Relaxed crystal structures

FeCo14Ge (P4/mmm), relaxed in r2SCAN:
{"group": "P4/mmm", "cell": {"a": 4.979, "c": 7.136}, "sites": [["Fe", "1a", 0, 0, 0], ["Co", "1b", 0, 0, 0.5], ["Co", "1d", 0.5, 0.5, 0.5], ["Co", "2e", 0, 0.5, 0.5], ["Co", "2f", 0, 0.5, 0], ["Co", "8r", 0.2486, 0.2486, 0.257], ["Ge", "1c", 0.5, 0.5, 0]]}

Tm9Fe10Ge10 (Immm), relaxed in r2SCAN:
{"group": "Immm", "cell": {"a": 5.426, "b": 13.272, "c": 14}, "sites": [["Tm", "2a", 0, 0, 0], ["Tm", "4g", 0, 0.2849, 0], ["Tm", "4j", 0.5, 0, 0.3059], ["Tm", "8l", 0, 0.1464, 0.3662], ["Fe", "4j", 0.5, 0, 0.0916], ["Fe", "16o", 0.2452, 0.3576, 0.3451], ["Ge", "4f", 0.2478, 0.5, 0], ["Ge", "4h", 0, 0.3255, 0.5], ["Ge", "4i", 0, 0, 0.2146], ["Ge", "8l", 0, 0.2905, 0.2024]]}

TmFe4Ge2 (P42/mnm), relaxed in r2SCAN:
{"group": "P4_2/mnm", "cell": {"a": 7.677, "c": 3.542}, "sites": [["Tm", "2a", 0, 0, 0], ["Fe", "8i", 0.1528, 0.5781, 0], ["Ge", "4f", 0.2845, 0.2845, 0]]}

DyFe6Ge6 (Cmcm), relaxed in r2SCAN:
{"group": "Cmcm", "cell": {"a": 8.17, "b": 17.683, "c": 5.123}, "sites": [["Dy", "4c", 0, 0.1274, 0.25], ["Fe", "8d", 0.25, 0.25, 0], ["Fe", "8e", 0.2497, 0, 0], ["Fe", "8g", 0.2496, 0.3751, 0.25], ["Ge", "4c", 0, 0.2952, 0.25], ["Ge", "4c", 0, 0.46, 0.25], ["Ge", "4c", 0, 0.7898, 0.25], ["Ge", "4c", 0, 0.9579, 0.25], ["Ge", "8g", 0.1538, 0.6247, 0.25]]}
